Relaxed point defects in SrZn2As2 (P-3m1)

Each is one defect in a periodic cell, named by the atoms that it adds and removes. Nearby atoms may have rearranged, and its site needn't be the most stable one. Unless it was free, the lattice is the bulk crystal's, which may come from another functional.

One Zn vacancy (As38Sr19Zn37, charge -2), relaxed in r2SCAN:
94
Lattice="10.5356 -3.6497 -7.271 -2.1071 10.949 -7.271 12.6428 0 7.271" pbc="T T T"
Zn 10.6 6.107 -11.879
Zn 6.45 8.593 -10.088
Zn 10.534 1.208 -9.951
Zn 8.428 4.87 -9.964
Zn 12.608 4.862 -9.968
As 6.335 6.099 -9.266
As 10.531 6.103 -9.27
As 8.438 2.422 -9.242
As 12.639 2.424 -9.243
As 14.736 6.084 -9.246
Sr 6.338 3.65 -7.274
Sr 14.732 3.636 -7.262
Sr 10.53 3.668 -7.257
Sr 4.247 7.303 -7.297
Sr 8.431 7.323 -7.292
Sr 12.618 7.319 -7.294
Sr 10.541 -3.614 -7.187
Sr 8.471 -0.025 -7.185
Sr 12.603 -0.032 -7.187
Sr 16.843 7.289 -7.242
As 8.395 -2.466 -5.303
As 12.686 -2.47 -5.306
As 6.331 1.212 -5.278
As 14.74 1.19 -5.279
As 10.538 1.258 -5.302
As 4.222 4.849 -5.295
As 16.833 4.819 -5.287
As 8.412 4.903 -5.285
As 12.646 4.902 -5.294
As 21.075 4.857 -5.278
As 2.139 8.47 -5.297
As 6.318 8.515 -5.277
As 10.526 8.521 -5.274
As 14.711 8.519 -5.294
Zn 6.333 -1.275 -4.61
Zn 14.75 -1.288 -4.601
Zn 4.237 2.419 -4.563
Zn 16.84 2.396 -4.574
Zn 21.074 2.434 -4.566
Zn 8.491 2.459 -4.606
Zn 12.598 2.456 -4.61
Zn 2.13 6.063 -4.569
Zn 6.317 6.094 -4.574
Zn 10.534 6.098 -4.563
Zn 14.748 6.09 -4.583
Zn 18.925 6.103 -4.604
Zn 4.225 9.729 -4.568
Zn 8.429 9.725 -4.562
Zn 12.515 -2.359 -2.82
Zn 10.535 1.075 -2.813
Zn 16.851 -2.412 -2.687
Zn 2.107 1.223 -2.681
Zn 6.325 1.214 -2.691
Zn 14.739 1.211 -2.695
Zn 18.97 1.211 -2.677
Zn 8.412 4.847 -2.692
Zn 4.201 4.857 -2.69
Zn 12.648 4.852 -2.701
Zn 16.885 4.869 -2.697
Zn 6.305 8.52 -2.685
Zn 10.532 8.523 -2.678
Zn 14.762 8.54 -2.697
As 6.346 -1.218 -1.997
As 14.742 -1.214 -1.99
As 18.978 -1.215 -1.959
As 0.004 2.431 -1.976
As 4.208 2.439 -1.966
As 8.443 2.427 -1.99
As 12.638 2.43 -1.995
As 16.868 2.436 -1.976
As 6.316 6.084 -1.969
As 10.538 6.081 -1.972
As 14.761 6.091 -1.986
As 8.429 9.735 -1.961
As 12.643 9.741 -1.964
As 10.544 -1.21 -1.884
Sr 4.242 -0.009 0.015
Sr 8.455 -0.01 -0.017
Sr 12.638 -0.004 -0.015
Sr 16.859 -0.003 0.001
Sr 6.324 3.634 0.002
Sr 10.541 3.625 -0.014
Sr 14.746 3.642 -0.013
Sr 8.434 7.298 0.015
Sr 12.646 7.299 0.007
As 6.371 1.207 1.989
As 10.554 1.208 1.995
As 14.756 1.214 1.985
As 8.433 4.85 1.987
As 12.645 4.857 1.981
Zn 14.738 -1.217 2.707
Zn 8.466 2.422 2.714
Zn 12.656 2.429 2.703
Zn 10.537 1.214 4.591
